Relaxed point defects in SrSiAlN3 (Cc)

Each is one defect in a periodic cell, named by the atoms that it adds and removes. Nearby atoms may have rearranged, and its site needn't be the most stable one. Unless it was free, the lattice is the bulk crystal's, which may come from another functional.

Si in place of one N atom (Al12N35Si13Sr12, charge +4, atomic moments summing to 0.5 μB), loosely relaxed in r2SCAN:
72
Lattice="9.8647 0 0.0173 4.9324 -8.6437 0.0087 0.0359 0 -10.3156" pbc="T T T"
N 9.85 -1.749 -10.278
N 7.227 -6.524 -9.715
N 2.256 -3.683 -9.589
N 7.323 -0.716 -9.616
N 12.657 -6.402 -9.457
N 7.557 -3.476 -9.507
N 2.729 -0.611 -9.513
Al 7.11 -6.728 -7.954
Sr 4.586 -3.435 -8.042
Si 12.906 -6.466 -7.769
Si 8 -3.713 -7.842
Al 11.452 -3.749 -7.826
N 4.932 -1.026 -7.75
Al 6.769 -0.865 -7.848
Si 3.229 -0.823 -7.834
Sr 10.044 -6.918 -7.715
N 9.636 -4.179 -7.685
Sr 9.838 -1.108 -7.742
N 6.887 -5.039 -7.152
N 2.34 -2.148 -7.115
N 12.431 -7.918 -7.011
N 7.73 -8.029 -6.907
Si 5.226 -5.792 -6.937
N 7.574 -2.292 -6.901
N 12.272 -5.149 -6.827
N 4.842 -4.931 -5.478
Al 1.837 -2.056 -5.281
Si 8.198 -7.816 -5.189
Al 11.712 -7.807 -5.214
N 9.887 -7.539 -5.171
Si 3.077 -4.999 -5.205
Al 6.765 -4.936 -5.164
Si 8.159 -2.077 -5.225
N 9.859 -1.859 -5.195
Sr 5.009 -1.76 -5.159
Sr 9.903 -4.705 -5.105
Sr 4.949 -7.883 -4.904
N 7.311 -6.526 -4.467
N 7.362 -0.755 -4.465
N 2.47 -3.626 -4.428
N 2.7 -0.639 -4.369
N 12.556 -6.417 -4.278
N 7.574 -3.519 -4.338
Al 6.741 -6.641 -2.654
Si 3.222 -0.879 -2.669
Al 6.754 -0.88 -2.69
N 4.906 -6.926 -2.566
Sr 9.919 -6.86 -2.585
Si 13.074 -6.638 -2.59
Sr 4.882 -3.957 -2.556
N 9.814 -4.032 -2.596
Si 8.116 -3.751 -2.621
Al 11.656 -3.774 -2.632
N 4.918 -1.172 -2.646
Sr 9.894 -1.245 -2.535
N 12.22 -7.93 -1.855
N 7.221 -5.015 -1.886
N 2.37 -2.168 -1.873
N 7.662 -8.046 -1.787
N 7.627 -2.272 -1.751
N 12.532 -5.18 -1.724
Sr 5.001 -1.667 -0.169
Si 8.149 -7.807 -0.113
Al 11.65 -7.767 -0.092
Sr 4.9 -7.664 -0.128
Si 3.156 -4.9 -0.071
Al 6.62 -4.861 -0.115
Al 1.775 -2.039 -0.087
Si 8.122 -2.024 -0.059
N 9.824 -7.454 0.012
Sr 9.757 -4.703 -0.032
N 4.821 -4.521 -0.005

Si in place of one N atom (Al12N35Si13Sr12, charge +6, atomic moments summing to 0.5 μB), loosely relaxed in r2SCAN:
72
Lattice="9.8647 0 0.0173 4.9324 -8.6437 0.0087 0.0359 0 -10.3156" pbc="T T T"
N 9.823 -7.379 -10.274
Sr 5.028 -1.769 -10.297
N 5.139 -4.748 -10.036
N 2.513 -3.597 -9.581
N 7.776 -3.484 -9.566
N 7.351 -0.721 -9.629
N 2.704 -0.531 -9.515
N 12.659 -6.393 -9.438
Si 6.018 -5.699 -8.848
Si 8.178 -3.725 -7.885
N 5.052 -6.757 -7.828
Al 11.658 -3.765 -7.8
Sr 9.952 -1.083 -7.756
N 4.957 -1.035 -7.78
Al 6.804 -0.85 -7.829
Si 3.265 -0.825 -7.813
Sr 9.931 -6.871 -7.695
Si 13.093 -6.571 -7.747
N 9.826 -4.117 -7.725
N 7.037 -5.059 -7.549
Sr 4.743 -3.532 -7.521
N 2.412 -2.145 -7.083
N 12.376 -7.919 -6.968
N 7.726 -8.093 -6.867
N 12.595 -5.138 -6.865
N 7.62 -2.331 -6.944
Al 6.66 -6.684 -6.759
Al 1.835 -2.011 -5.282
Si 8.192 -2.036 -5.271
Si 8.204 -7.871 -5.183
Al 11.661 -7.752 -5.196
Si 3.202 -4.904 -5.181
Sr 9.991 -4.664 -5.152
N 9.871 -1.745 -5.226
N 9.841 -7.458 -5.087
N 4.875 -4.489 -5.146
Sr 5.01 -1.659 -5.118
Sr 4.669 -7.821 -5.027
Al 6.615 -4.759 -5.041
N 7.052 -6.551 -4.827
N 2.363 -3.603 -4.433
N 7.733 -3.499 -4.391
N 7.338 -0.747 -4.447
N 12.543 -6.349 -4.261
N 2.705 -0.616 -4.303
Al 6.63 -6.697 -2.787
Sr 4.768 -3.78 -2.707
Si 8.192 -3.783 -2.723
N 4.875 -7.068 -2.612
Sr 9.946 -6.819 -2.571
Si 13.089 -6.631 -2.59
N 9.852 -4.067 -2.55
Al 11.68 -3.778 -2.634
Sr 9.945 -1.251 -2.639
Si 3.238 -0.873 -2.644
Al 6.74 -0.872 -2.645
N 4.918 -1.12 -2.545
N 7.186 -5.066 -2.137
N 2.404 -2.167 -1.876
N 7.634 -7.992 -1.809
N 12.199 -7.904 -1.822
N 12.7 -5.128 -1.671
N 7.507 -2.425 -1.685
Al 6.793 -4.298 -0.557
Si 8.245 -7.947 -0.203
Sr 4.84 -7.845 -0.198
Al 11.658 -7.749 -0.052
Al 1.835 -2.024 -0.112
Si 8.204 -1.997 -0.065
Si 3.238 -4.947 0.006
Sr 9.987 -4.651 0.002
N 9.88 -1.749 -0.041

Si in place of one N atom (Al12N35Si13Sr12, charge -2, atomic moments summing to 0.4 μB), loosely relaxed in r2SCAN:
72
Lattice="9.8647 0 0.0173 4.9324 -8.6437 0.0087 0.0359 0 -10.3156" pbc="T T T"
Sr 4.954 -7.538 -10.217
N 7.418 -6.443 -9.682
N 7.272 -0.739 -9.655
N 2.373 -3.573 -9.641
N 12.423 -6.304 -9.519
N 7.616 -3.483 -9.507
N 2.747 -0.609 -9.53
Al 7.005 -6.618 -7.856
Al 6.673 -0.873 -7.868
Sr 9.871 -6.651 -7.793
Si 12.805 -6.583 -7.784
Sr 4.968 -4.064 -7.751
N 9.847 -3.966 -7.814
Si 8.162 -3.688 -7.815
Al 11.665 -3.691 -7.836
N 4.913 -1.394 -7.823
Si 3.289 -0.872 -7.83
Sr 9.9 -1.278 -7.72
Si 4.94 -7.15 -7.364
N 11.823 -7.843 -7.129
N 7.963 -8 -6.97
N 7.432 -5.002 -7.013
N 2.339 -2.096 -7.047
N 12.381 -5.103 -6.86
N 7.639 -2.236 -6.924
Al 11.637 -7.738 -5.27
Al 6.66 -4.962 -5.287
Si 8.194 -7.764 -5.221
Si 3.21 -4.925 -5.229
Sr 9.853 -4.645 -5.187
N 4.872 -4.464 -5.168
Al 1.793 -2.024 -5.248
Si 8.125 -2.044 -5.21
Sr 4.954 -1.818 -5.227
N 9.823 -1.855 -5.085
N 9.847 -7.384 -5.019
Sr 4.955 -7.935 -4.733
N 7.246 -6.525 -4.455
N 2.323 -3.636 -4.465
N 7.24 -0.735 -4.515
N 2.753 -0.627 -4.396
N 12.613 -6.388 -4.315
N 7.581 -3.513 -4.345
Al 6.708 -6.624 -2.656
Si 8.114 -3.724 -2.664
Al 11.617 -3.728 -2.684
Al 6.7 -0.853 -2.711
Si 3.214 -0.848 -2.685
Sr 9.878 -6.786 -2.57
Si 13.071 -6.599 -2.607
Sr 4.912 -3.964 -2.627
N 9.798 -4.047 -2.572
N 4.89 -1.199 -2.595
N 4.886 -6.838 -2.42
Sr 9.853 -1.054 -2.434
N 12.162 -7.887 -1.901
N 7.231 -4.991 -1.906
N 2.308 -2.114 -1.921
N 7.663 -8.017 -1.785
N 12.519 -5.114 -1.754
N 7.619 -2.247 -1.777
Si 8.162 -7.797 -0.089
Al 11.617 -7.781 -0.106
Si 3.162 -4.885 -0.081
Al 6.687 -4.887 -0.122
Al 1.776 -1.983 -0.117
Si 8.113 -2.018 -0.073
N 9.827 -7.51 0.001
Sr 9.855 -4.664 -0.028
N 4.858 -4.621 -0.007
Sr 4.932 -1.856 -0.023
N 9.808 -1.75 -0.007

Si in place of one Sr atom (Al12N36Si13Sr11, charge +2), loosely relaxed in r2SCAN:
72
Lattice="9.8647 0 0.0173 4.9324 -8.6437 0.0087 0.0359 0 -10.3156" pbc="T T T"
N 9.768 -7.364 -10.229
N 4.931 -4.839 -10.225
N 9.836 -1.861 -10.249
N 6.864 -6.65 -9.739
N 7.198 -0.803 -9.652
Si 5.008 -6.491 -9.647
N 12.89 -6.518 -9.601
N 2.393 -3.668 -9.638
N 7.633 -3.556 -9.499
N 2.762 -0.668 -9.511
N 4.933 -6.86 -7.935
Al 6.798 -6.66 -7.772
Si 13.057 -6.63 -7.766
N 9.857 -4.116 -7.751
Si 8.186 -3.757 -7.801
Al 11.66 -3.752 -7.823
Sr 9.899 -1.034 -7.846
Si 3.242 -0.884 -7.81
Al 6.738 -0.91 -7.84
Sr 9.909 -6.862 -7.668
Sr 4.982 -3.85 -7.674
N 4.921 -1.18 -7.717
N 7.289 -5.049 -7.069
N 2.334 -2.148 -7.077
N 12.253 -7.925 -7.045
N 12.605 -5.165 -6.951
N 7.662 -8.044 -6.926
N 7.682 -2.286 -6.942
Al 6.733 -4.918 -5.256
Al 1.774 -2.006 -5.271
Si 8.151 -7.802 -5.196
Al 11.651 -7.782 -5.219
Si 3.22 -4.928 -5.233
Sr 9.879 -4.676 -5.151
N 4.907 -4.611 -5.208
Si 8.164 -2.023 -5.223
Sr 4.936 -7.656 -5.092
N 9.833 -7.459 -5.148
Sr 4.946 -1.793 -5.148
N 9.834 -1.674 -5.14
N 7.219 -6.542 -4.466
N 2.335 -3.639 -4.509
N 7.24 -0.76 -4.493
N 7.643 -3.511 -4.361
N 2.736 -0.641 -4.361
N 12.61 -6.398 -4.338
Sr 4.941 -3.981 -2.69
Si 8.161 -3.723 -2.671
Al 11.62 -3.724 -2.704
Si 3.212 -0.89 -2.661
Al 6.693 -0.892 -2.697
Sr 9.823 -6.807 -2.576
Al 6.692 -6.665 -2.645
Si 13.05 -6.639 -2.613
N 9.824 -4.097 -2.595
N 4.885 -1.255 -2.565
N 4.869 -6.921 -2.512
Sr 9.863 -0.911 -2.352
N 12.076 -7.884 -1.933
N 7.251 -5.017 -1.925
N 2.292 -2.14 -1.896
N 7.663 -8.048 -1.792
N 12.573 -5.121 -1.776
N 7.643 -2.269 -1.766
Al 6.765 -4.866 -0.18
Si 8.05 -7.85 -0.093
Al 11.63 -7.831 -0.132
Si 3.144 -4.916 -0.143
Si 8.11 -2.05 -0.061
Al 1.759 -2.023 -0.103
Sr 9.874 -4.596 -0.042
Sr 4.91 -1.827 -0.027

Si in place of one Sr atom (Al12N36Si13Sr11, charge +1, atomic moments summing to 0.5 μB), loosely relaxed in r2SCAN:
72
Lattice="9.8647 0 0.0173 4.9324 -8.6437 0.0087 0.0359 0 -10.3156" pbc="T T T"
N 9.778 -7.453 -10.274
N 4.921 -4.985 -10.234
N 9.849 -1.933 -10.239
Si 5.166 -6.693 -9.757
N 7.028 -6.608 -9.693
N 2.478 -3.621 -9.623
N 7.23 -0.804 -9.642
N 12.525 -6.409 -9.486
N 7.617 -3.555 -9.491
N 2.74 -0.66 -9.506
N 4.916 -6.849 -7.989
Sr 9.89 -0.992 -7.876
Al 6.8 -6.635 -7.773
Si 13.026 -6.606 -7.806
N 9.86 -4.131 -7.753
Si 8.187 -3.754 -7.796
Al 11.669 -3.745 -7.824
Si 3.234 -0.878 -7.808
Al 6.751 -0.905 -7.83
Sr 9.943 -6.877 -7.724
Sr 4.967 -3.9 -7.714
N 4.921 -1.178 -7.722
N 7.276 -5.027 -7.054
N 2.321 -2.135 -7.066
N 12.28 -7.926 -7.028
N 7.656 -8.033 -6.931
N 12.606 -5.151 -6.923
N 7.701 -2.277 -6.937
Al 1.763 -1.99 -5.261
Si 8.156 -7.792 -5.213
Al 11.651 -7.779 -5.232
N 9.836 -7.456 -5.171
Si 3.21 -4.912 -5.226
Al 6.73 -4.896 -5.248
Sr 9.884 -4.705 -5.153
N 4.902 -4.593 -5.2
Si 8.171 -2.011 -5.214
Sr 4.938 -1.806 -5.155
Sr 4.919 -7.624 -5.123
N 9.832 -1.642 -5.118
N 7.243 -6.524 -4.482
N 2.329 -3.622 -4.494
N 7.22 -0.761 -4.492
N 7.659 -3.503 -4.356
N 2.745 -0.628 -4.368
N 12.565 -6.377 -4.335
Al 6.69 -6.648 -2.675
Sr 4.916 -4.002 -2.66
Si 8.164 -3.726 -2.663
Al 11.608 -3.728 -2.69
Si 3.201 -0.882 -2.666
Al 6.698 -0.894 -2.692
N 4.872 -6.881 -2.636
Sr 9.837 -6.838 -2.575
Si 13.052 -6.625 -2.624
N 9.819 -4.136 -2.583
N 4.88 -1.241 -2.565
Sr 9.857 -0.826 -2.285
N 12.115 -7.893 -1.923
N 7.227 -5.006 -1.925
N 2.277 -2.129 -1.905
N 7.632 -8.042 -1.795
N 7.654 -2.265 -1.762
N 12.561 -5.129 -1.749
Al 6.767 -4.88 -0.163
Si 8.066 -7.856 -0.096
Al 11.636 -7.82 -0.115
Si 3.128 -4.976 -0.084
Si 8.121 -2.071 -0.053
Al 1.774 -2.036 -0.099
Sr 9.919 -4.647 -0.023
Sr 4.912 -1.781 -0.018

Si in place of one Al atom (Al23N72Si25Sr24, charge +1), relaxed in r2SCAN:
144
Lattice="-9.8468 5.7624 -5.1751 9.8826 5.7624 -5.1405 0.0179 -11.5249 -5.1578" pbc="T T T"
Al -3.1 -0.863 -13.005
Si 3.231 -0.839 -12.981
Si -1.637 2.044 -12.973
Si 1.806 2.03 -13.009
Sr 0.02 -1.085 -12.906
N 0.099 1.743 -12.901
Sr 0.022 4.759 -12.911
N 2.333 -2.098 -12.222
N -2.493 0.747 -12.22
N -2.195 -2.26 -12.085
N 2.69 0.711 -12.144
N -2.157 3.505 -12.103
Si -6.632 -4.911 -10.384
Al -3.138 -4.884 -10.427
Si 3.242 -4.897 -10.38
Al 6.747 -4.884 -10.408
Si -1.701 -2.02 -10.384
Al 1.796 -2 -10.419
Al -3.11 0.879 -10.43
Si 3.223 0.889 -10.386
Si -1.696 3.748 -10.388
Al 1.785 3.756 -10.422
Sr 0.029 -4.684 -10.323
N -4.964 -4.551 -10.322
N 4.928 -4.568 -10.307
Sr -4.879 -1.794 -10.346
Sr 4.95 -1.801 -10.323
N -0.02 -1.692 -10.315
Sr 0.021 1.059 -10.306
N -4.934 1.18 -10.339
N 4.904 1.189 -10.336
N -0.017 4.086 -10.328
Sr 0.022 6.848 -10.312
N -0.014 9.825 -10.323
N -2.614 -6.507 -9.647
N 7.282 -6.501 -9.627
N -7.559 -3.644 -9.56
N 2.343 -3.616 -9.645
N -2.598 -0.741 -9.642
N 7.263 -0.749 -9.632
N 2.323 2.15 -9.644
N -2.604 5.017 -9.649
N 2.337 7.892 -9.638
N -7.134 -6.384 -9.531
N 2.74 -6.379 -9.5
N -2.203 -3.499 -9.51
N 7.72 -3.513 -9.491
N -7.117 -0.631 -9.528
N 2.733 -0.599 -9.527
N -2.191 2.268 -9.515
N 2.739 5.129 -9.516
N -2.202 8.029 -9.508
Al -8.071 2.001 -7.86
Al -3.142 -6.626 -7.846
Si 3.237 -6.614 -7.797
Sr -4.876 -3.943 -7.762
Si -1.702 -3.735 -7.81
Al 1.8 -3.746 -7.846
Si -6.643 -0.877 -7.838
Al -3.144 -0.875 -7.846
Al 6.729 -0.872 -7.835
Si 3.228 -0.848 -7.81
Sr -4.925 1.813 -7.762
Si -1.712 2.029 -7.809
Al 1.788 2.017 -7.837
Si 8.154 2.028 -7.793
Si -6.645 4.908 -7.812
Al -3.143 4.896 -7.847
Si 3.227 4.908 -7.804
Al 6.73 4.893 -7.827
Sr -4.92 7.577 -7.758
Si -1.711 7.79 -7.806
Al 1.793 7.784 -7.837
N -4.973 -6.901 -7.737
N 4.924 -6.918 -7.728
Sr 0.026 -6.828 -7.747
N -0.02 -4.057 -7.745
Sr 4.976 -3.951 -7.739
N -4.971 -1.209 -7.735
N 4.911 -1.18 -7.738
Sr 0.015 -1.073 -7.736
N -0.029 1.7 -7.736
Sr 4.961 1.813 -7.736
N -4.963 4.591 -7.737
N 4.909 4.587 -7.726
Sr 0.014 4.694 -7.744
N -0.026 7.472 -7.731
Sr 4.962 7.568 -7.74
N -2.592 -5.015 -7.064
N -7.587 -2.203 -7.136
N 2.329 -2.124 -7.066
N -2.619 0.752 -7.076
N -7.53 3.617 -7.076
N 2.324 3.637 -7.06
N -2.611 6.515 -7.065
N 2.355 -7.905 -7.035
N 7.265 0.744 -7.05
N -2.211 -8.019 -6.932
N 2.731 -5.137 -6.926
N -2.21 -2.259 -6.931
N -7.168 0.576 -6.941
N 2.73 0.63 -6.931
N -2.212 3.506 -6.933
N 7.657 3.503 -6.914
N -7.159 6.39 -6.919
N 2.733 6.395 -6.929
Al 1.777 -7.763 -5.25
Al -3.149 -4.887 -5.273
Al 1.789 -2.006 -5.263
Al -3.149 0.876 -5.275
Al 6.716 0.878 -5.251
Al -8.082 3.745 -5.283
Al 1.783 3.761 -5.26
Sr 0.011 -10.488 -5.206
Si -1.71 -7.781 -5.232
N -0.03 -7.446 -5.159
Si 3.228 -4.904 -5.229
Sr 0.009 -4.667 -5.182
Si -1.717 -2.021 -5.23
Sr -4.898 -1.807 -5.157
Sr 4.935 -1.798 -5.156
N -0.032 -1.708 -5.159
Si -6.652 0.847 -5.241
Si 3.214 0.864 -5.223
Sr 0.009 1.076 -5.164
N -4.972 1.179 -5.184
N 4.897 1.186 -5.155
Si -1.722 3.746 -5.23
Si 8.15 3.739 -5.214
Sr -4.922 3.938 -5.175
Sr 4.952 3.958 -5.156
N -0.039 4.072 -5.157
N 2.332 -3.629 -4.48
N -2.608 -0.739 -4.486
N 2.319 2.142 -4.477
N -2.227 -3.498 -4.353
N -2.222 2.264 -4.355
N 2.71 -0.612 -4.339
Si -1.727 2.028 -2.654
Al 1.775 2.015 -2.682
N -0.044 -4.053 -2.587
Sr 0.004 -1.083 -2.601
N -0.043 1.711 -2.581
N -2.616 0.749 -1.907

One Sr vacancy (Al24N72Si24Sr23, charge -2), relaxed in r2SCAN:
143
Lattice="-9.8468 5.7624 -5.1751 9.8826 5.7624 -5.1405 0.0179 -11.5249 -5.1578" pbc="T T T"
Sr 0.024 -0.837 -13.129
Al -3.117 -0.893 -13.002
Si 3.235 -0.863 -12.961
Si -1.668 2.031 -12.982
Al 1.79 2.022 -13.037
Sr 0.028 4.671 -12.895
N -0.002 1.793 -12.789
N 2.316 -2.126 -12.235
N -2.563 0.73 -12.236
N -2.164 -2.272 -12.109
N 2.732 0.623 -12.092
N -2.22 3.5 -12.079
Si -6.664 -4.907 -10.4
Al -3.13 -4.902 -10.427
Si 3.264 -4.902 -10.383
Al 6.844 -4.904 -10.409
Si -1.69 -2.025 -10.411
Al 1.787 -1.998 -10.446
Al -3.129 0.858 -10.441
Si 3.23 0.857 -10.391
Si -1.706 3.731 -10.39
Al 1.79 3.751 -10.425
Sr 0.042 -4.701 -10.318
N -4.949 -4.629 -10.344
N 4.959 -4.614 -10.316
Sr -4.957 -1.842 -10.328
Sr 4.979 -1.834 -10.31
N -0.018 -1.688 -10.312
Sr 0.031 1.044 -10.334
N -4.947 1.189 -10.335
N 4.913 1.19 -10.321
N -0.027 4.073 -10.298
Sr 0.039 6.85 -10.33
N -0.018 9.644 -10.286
N -2.614 -0.765 -9.662
N -2.595 -6.519 -9.639
N -7.412 -3.577 -9.619
N 2.36 -3.617 -9.647
N 7.254 -0.753 -9.638
N 2.334 2.134 -9.641
N -2.619 4.997 -9.647
N 2.357 7.889 -9.626
N -7.123 -6.397 -9.52
N 2.739 -6.379 -9.504
N -2.19 -3.508 -9.522
N 7.638 -3.478 -9.465
N -7.139 -0.614 -9.527
N 2.732 -0.621 -9.514
N -2.196 2.244 -9.516
N 2.735 5.137 -9.509
N -2.217 7.982 -9.501
Al -3.143 -0.883 -7.86
Al -8.096 2.035 -7.859
Al -3.139 -6.643 -7.838
Si 3.221 -6.618 -7.795
Sr -4.95 -3.962 -7.782
Sr 5 -3.966 -7.757
Si -1.706 -3.737 -7.815
Al 1.802 -3.743 -7.844
N -4.963 -1.178 -7.753
Si 3.216 -0.856 -7.807
Al 6.722 -0.876 -7.839
Si -6.651 -0.848 -7.825
Sr -4.918 1.803 -7.76
Si -1.708 2.015 -7.815
Al 1.788 2.011 -7.844
Si 8.17 2.027 -7.797
N -4.964 4.554 -7.752
Si -6.644 4.909 -7.822
Al -3.148 4.879 -7.85
Si 3.223 4.904 -7.805
Al 6.723 4.875 -7.843
Sr -4.905 7.562 -7.761
Si -1.692 7.768 -7.808
Al 1.779 7.777 -7.839
N -4.961 -6.953 -7.732
N 4.905 -6.952 -7.719
Sr 0.012 -6.861 -7.734
N -0.02 -4.059 -7.746
N 4.896 -1.183 -7.733
Sr 0.014 -1.066 -7.741
N -0.027 1.695 -7.736
Sr 4.956 1.808 -7.742
N 4.902 4.56 -7.738
Sr 0.008 4.688 -7.749
N -0.023 7.386 -7.731
Sr 4.976 7.56 -7.736
N -2.612 -5.011 -7.077
N -7.534 -2.124 -7.072
N 2.306 -2.118 -7.051
N -2.61 0.739 -7.078
N 7.246 0.752 -7.059
N -7.561 3.65 -7.071
N 2.317 3.633 -7.062
N -2.607 6.495 -7.065
N 2.32 -7.887 -7.049
N -7.118 6.391 -6.961
N -2.211 -8.033 -6.923
N 2.739 -5.126 -6.933
N -2.192 -2.256 -6.935
N -7.137 0.64 -6.947
N 2.727 0.629 -6.931
N -2.211 3.493 -6.937
N 7.664 3.5 -6.915
N 2.744 6.39 -6.927
Al -3.148 -4.894 -5.275
Al -3.15 0.871 -5.276
Al 6.711 0.855 -5.258
Al -8.079 3.738 -5.26
Al 1.783 3.753 -5.258
Si -1.69 -7.813 -5.217
Al 1.738 -7.817 -5.249
N -0.042 -7.349 -5.155
Si 3.213 -4.901 -5.224
Sr 0.013 -4.697 -5.166
Si -1.711 -2.014 -5.214
Al 1.766 -1.99 -5.235
Sr -4.935 -1.819 -5.192
Sr 4.932 -1.824 -5.171
Si -6.646 0.857 -5.243
Si 3.217 0.867 -5.224
Sr 0.016 1.057 -5.15
N -4.965 1.18 -5.178
N 4.898 1.184 -5.162
Si -1.718 3.73 -5.23
Si 8.143 3.689 -5.197
Sr -4.926 3.966 -5.17
Sr 4.951 3.97 -5.158
N -0.037 4.073 -5.173
N -0.041 -1.658 -5.122
N 2.323 -3.614 -4.479
N -2.653 -0.756 -4.506
N 2.328 2.142 -4.473
N 7.244 4.967 -4.465
N -2.215 -3.502 -4.358
N 2.734 -0.614 -4.354
N -2.23 2.259 -4.358
N -0.04 1.764 -2.67
Al 1.764 2.014 -2.654
N -0.047 -4.116 -2.589
Si -1.711 2.021 -2.639
Sr -0.014 -0.808 -2.315
N -2.622 0.729 -1.941

Al in place of one Si atom (Al25N72Si23Sr24, charge -1), relaxed in r2SCAN:
144
Lattice="-9.8468 5.7624 -5.1751 9.8826 5.7624 -5.1405 0.0179 -11.5249 -5.1578" pbc="T T T"
Al -3.116 -0.876 -13.014
Si 3.236 -0.873 -12.963
Si -1.683 2.016 -12.963
Al 1.816 2.003 -12.994
Sr 0.041 -1.072 -12.903
N -0.003 1.688 -12.887
Sr 0.033 4.695 -12.917
N 2.327 -2.139 -12.222
N -2.589 0.744 -12.225
N -2.166 -2.244 -12.131
N 2.754 0.614 -12.084
N -2.183 3.494 -12.087
Si -6.64 -4.912 -10.397
Al -3.132 -4.889 -10.445
Si 3.247 -4.906 -10.383
Al 6.742 -4.892 -10.41
Si -1.709 -2.033 -10.412
Al 1.801 -2.011 -10.421
Al -3.123 0.873 -10.422
Si 3.227 0.852 -10.373
Si -1.696 3.738 -10.387
Al 1.8 3.75 -10.42
Sr 0.031 -4.659 -10.286
N -4.96 -4.599 -10.327
N 4.929 -4.586 -10.311
Sr -4.88 -1.832 -10.321
Sr 4.959 -1.809 -10.313
N -0.017 -1.702 -10.329
Sr 0.021 1.044 -10.309
N -4.936 1.191 -10.311
N 4.902 1.18 -10.276
N -0.017 4.075 -10.316
Sr 0.025 6.827 -10.328
N -0.02 9.823 -10.318
N -7.538 -3.634 -9.658
N -2.608 5.008 -9.654
N 2.379 -3.614 -9.642
N -2.228 -3.492 -9.613
N 7.273 -0.764 -9.598
N -2.583 -0.738 -9.646
N 2.314 2.125 -9.642
N 2.328 7.89 -9.641
N -7.145 -6.39 -9.523
N 2.749 -6.387 -9.507
N 7.677 -3.513 -9.49
N -7.124 -0.629 -9.527
N 2.731 -0.628 -9.5
N -2.187 2.262 -9.512
N 2.742 5.133 -9.507
N -2.196 8.017 -9.521
Al -8.078 2.001 -7.863
Al -3.146 4.887 -7.857
N -4.976 -6.995 -7.762
Al -3.155 -6.66 -7.837
Si 3.24 -6.63 -7.802
Al -1.724 -3.761 -7.809
Al 1.839 -3.777 -7.836
N -4.964 -1.177 -7.753
Si -6.642 -0.861 -7.822
Al -3.14 -0.863 -7.839
Si 3.227 -0.861 -7.797
Al 6.727 -0.879 -7.816
Si -1.71 2.026 -7.806
Al 1.785 2.002 -7.839
Si 8.153 2.021 -7.791
N -4.965 4.57 -7.752
Si -6.646 4.9 -7.821
Si 3.225 4.899 -7.803
Al 6.725 4.888 -7.817
Sr -4.923 7.569 -7.751
Si -1.71 7.783 -7.817
Al 1.786 7.764 -7.841
N 4.919 -6.975 -7.733
Sr -0.002 -6.809 -7.74
N 0.068 -4.127 -7.736
Sr -4.876 -3.98 -7.736
Sr 4.972 -3.951 -7.739
Sr -0.001 -1.153 -7.742
N 4.911 -1.186 -7.724
N -0.031 1.685 -7.729
Sr -4.924 1.807 -7.749
Sr 4.957 1.809 -7.734
N 4.906 4.57 -7.729
Sr 0.018 4.703 -7.734
N -0.029 7.443 -7.743
Sr 4.958 7.568 -7.734
N 2.322 -7.897 -7.065
N -7.546 -2.134 -7.08
N -2.632 0.773 -7.066
N -7.546 3.622 -7.082
N 2.32 3.626 -7.062
N -2.627 6.51 -7.094
N -2.672 -5.1 -7.012
N 2.346 -2.14 -7.049
N 7.259 0.743 -7.043
N -2.211 -8.047 -6.924
N 2.793 -5.15 -6.925
N -2.262 -2.196 -6.874
N -7.145 0.617 -6.942
N 2.73 0.622 -6.926
N -2.199 3.513 -6.937
N 7.654 3.497 -6.91
N -7.146 6.377 -6.945
N 2.734 6.382 -6.928
Al 1.784 -7.774 -5.265
Al -3.158 -4.91 -5.253
Al 1.78 -2.016 -5.26
Al -3.148 0.88 -5.262
Al -8.088 3.746 -5.283
Al 1.783 3.756 -5.259
Sr 0.012 -10.458 -5.167
Si -1.718 -7.791 -5.225
N -0.035 -7.466 -5.16
Si 3.231 -4.912 -5.221
Sr -0.011 -4.672 -5.198
Si -1.737 -2.007 -5.224
Sr -4.891 -1.814 -5.189
Sr 4.932 -1.819 -5.159
Si -6.651 0.853 -5.239
Si 3.213 0.855 -5.223
Al 6.712 0.87 -5.25
Sr 0.005 1.054 -5.176
N -4.97 1.182 -5.163
Si -1.718 3.746 -5.229
Si 8.146 3.735 -5.214
Sr 4.949 3.948 -5.16
Sr -4.926 3.956 -5.178
N -0.034 4.069 -5.154
N -0.038 -1.707 -5.145
N 4.894 1.184 -5.145
N 2.32 -3.637 -4.483
N -2.602 -0.72 -4.453
N 2.312 2.131 -4.483
N -2.629 5.01 -4.489
N 7.249 5.013 -4.477
N -2.21 2.263 -4.353
N -2.233 -3.497 -4.34
N 2.712 -0.623 -4.347
Al 1.77 2.007 -2.684
N -0.048 -4.068 -2.578
Sr -0.01 -1.073 -2.589
N -0.044 1.683 -2.582
Si -1.724 2.014 -2.649
N -2.62 0.74 -1.903
